Relaxed crystal structures

MgP4 (P21/c), relaxed in HSEsol:
{"group": "P2_1/c", "cell": {"a": 5.131, "b": 5.049, "c": 7.495, "beta": 98.5}, "sites": [["Mg", "2a", 0, 0, 0], ["P", "4e", 0.7467, 0.792, 0.2459], ["P", "4e", 0.6036, 0.109, 0.4012]]}

PtP2 (Pa-3), relaxed in HSEsol:
{"group": "Pa-3", "cell": {"a": 5.663}, "sites": [["Pt", "4a", 0, 0, 0], ["P", "8c", 0.3893, 0.3893, 0.3893]]}

K3P7 (R3m), relaxed in HSEsol:
{"group": "R3m", "cell": {"a": 9.913, "c": 10.8}, "sites": [["K", "9b", 0.1685, -0.1685, 0.189], ["P", "3a", 0, 0, 0.0602], ["P", "9b", -0.115, 0.115, -0.0248], ["P", "9b", -0.0752, 0.0752, -0.2111]]}

Cs3P7 (R3), relaxed in HSEsol:
{"group": "R3", "cell": {"a": 9.344, "c": 13.867}, "sites": [["Cs", "9b", 0.4251, -0.006, -0.0706], ["P", "3a", 0, 0, 0.0824], ["P", "9b", -0.2059, 0.006, 0.0131], ["P", "9b", -0.1383, 0.0024, -0.1331]]}

Cs2NaP7 (Cm), relaxed in HSEsol:
{"group": "Cm", "cell": {"a": 12.543, "b": 7.49, "c": 7.828, "beta": 127.97}, "sites": [["Na", "2a", 0, 0, 0], ["Cs", "2a", 0.3088, 0, -0.1765], ["Cs", "2a", 0.4673, 0, -0.5188], ["P", "2a", -0.2003, 0, 0.0788], ["P", "4b", -0.3269, 0.2218, 0.0332], ["P", "2a", -0.0406, 0, 0.4231], ["P", "4b", -0.3491, 0.1527, 0.2721], ["P", "2a", -0.1606, 0, 0.5276]]}

Cs2KP7 (P1), relaxed in r2SCAN:
{"group": "P1", "cell": {"a": 8.042, "b": 7.923, "c": 7.736, "alpha": 60.23, "beta": 58.77, "gamma": 56.93}, "sites": [["K", "1a", 0.325, 0.215, 0.22], ["Cs", "1a", 0.5871, 0.4197, 0.5103], ["Cs", "1a", 0.7694, 0.6846, 0.7756], ["P", "1a", 0.073, -0.0051, 0.2251], ["P", "1a", -0.2289, 0.0731, 0.2198], ["P", "1a", 0.2442, -0.3276, 0.2087], ["P", "1a", 0.2161, 0.1708, -0.0976], ["P", "1a", -0.1222, -0.005, -0.0569], ["P", "1a", 0.2003, -0.2769, -0.0653], ["P", "1a", 0.1788, 0.0592, -0.2689]]}

ZnP2 (Pna21), relaxed in HSEsol:
{"group": "Pna2_1", "cell": {"a": 9.215, "b": 5.086, "c": 4.97}, "sites": [["Zn", "4a", 0.1489, 0.0968, 0.26], ["P", "4a", 0.1309, 0.431, 0.5959], ["P", "4a", -0.0036, 0.2586, 0.9155]]}

Cs2LiP7 (P1), relaxed in r2SCAN:
{"group": "P1", "cell": {"a": 8.12, "b": 7.019, "c": 7.248, "alpha": 84.74, "beta": 73.24, "gamma": 55.51}, "sites": [["Li", "1a", 0.392, -0.392, 0], ["Cs", "1a", -0.0818, 0.4799, -0.3868], ["Cs", "1a", -0.4888, -0.0596, 0.2574], ["P", "1a", 0.0018, 0.123, 0.1515], ["P", "1a", -0.2669, 0.2782, 0.0409], ["P", "1a", 0.2607, 0.0087, -0.1181], ["P", "1a", 0.0382, -0.2063, 0.228], ["P", "1a", -0.1544, 0.0108, -0.1737], ["P", "1a", 0.1968, -0.1741, -0.276], ["P", "1a", 0.0472, -0.3222, -0.0408]]}

BeP2 (Pna21), relaxed in HSEsol:
{"group": "Pna2_1", "cell": {"a": 8.502, "b": 4.769, "c": 4.743}, "sites": [["Be", "4a", 0.1448, 0.0931, 0.26], ["P", "4a", 0.1447, 0.4193, 0.5855], ["P", "4a", -0.0012, 0.2405, 0.9237]]}

Cs2NaP7 (P1), relaxed in HSEsol:
{"group": "P1", "cell": {"a": 8.034, "b": 6.695, "c": 7.591, "alpha": 83.81, "beta": 70.24, "gamma": 64.09}, "sites": [["Na", "1a", 0.42, -0.433, -0.028], ["Cs", "1a", 0.018, 0.563, -0.3633], ["Cs", "1a", -0.4439, -0.0228, 0.3032], ["P", "1a", -0.0882, 0.4321, 0.1336], ["P", "1a", -0.2038, 0.2892, -0.003], ["P", "1a", 0.2398, 0.2508, 0.0043], ["P", "1a", 0.0808, 0.1579, 0.2844], ["P", "1a", 0.03, -0.0453, -0.0582], ["P", "1a", 0.2897, 0.0132, -0.1961], ["P", "1a", 0.0548, -0.1271, 0.2207]]}

Cs2NaP7 (P1), relaxed in HSEsol:
{"group": "P1", "cell": {"a": 7.303, "b": 7.311, "c": 7.829, "alpha": 57.89, "beta": 58.3, "gamma": 61.77}, "sites": [["Na", "1a", 0.325, 0.215, 0.22], ["Cs", "1a", 0.641, 0.5167, 0.3962], ["Cs", "1a", 0.7892, 0.6844, 0.7396], ["P", "1a", 0.1214, 0.0159, 0.143], ["P", "1a", -0.2252, 0.1068, 0.1862], ["P", "1a", 0.2205, -0.3329, 0.1887], ["P", "1a", 0.28, 0.179, -0.2012], ["P", "1a", -0.1747, 0.0155, -0.0537], ["P", "1a", 0.1326, -0.2869, -0.0525], ["P", "1a", 0.1648, 0.0562, -0.3075]]}

Cs2NaP7 (Cm), relaxed in HSEsol:
{"group": "Cm", "cell": {"a": 16.068, "b": 7.662, "c": 8.701, "beta": 133.85}, "sites": [["Cs", "2a", 0, 0, 0], ["Na", "2a", 0.1373, 0, -0.2587], ["Cs", "2a", 0.4327, 0, -0.5571], ["P", "2a", -0.2334, 0, -0.022], ["P", "4b", -0.3188, 0.2148, -0.0187], ["P", "2a", -0.0672, 0, 0.3079], ["P", "4b", -0.2943, 0.1467, 0.2465], ["P", "2a", -0.1256, 0, 0.4635]]}

Cs2NaP7 (P1), relaxed in HSEsol:
{"group": "P1", "cell": {"a": 8.156, "b": 6.756, "c": 7.164, "alpha": 86.21, "beta": 72.2, "gamma": 59.55}, "sites": [["Na", "1a", 0.405, -0.405, 0], ["Cs", "1a", -0.0757, 0.5432, -0.337], ["Cs", "1a", -0.5065, -0.0005, 0.3286], ["P", "1a", 0.0295, 0.1834, 0.2111], ["P", "1a", -0.2535, 0.3862, 0.1508], ["P", "1a", 0.2503, 0.0819, -0.0837], ["P", "1a", 0.0217, -0.131, 0.2782], ["P", "1a", -0.2069, 0.1527, -0.0698], ["P", "1a", 0.1263, -0.0525, -0.2248], ["P", "1a", -0.0211, -0.2004, 0.0175]]}
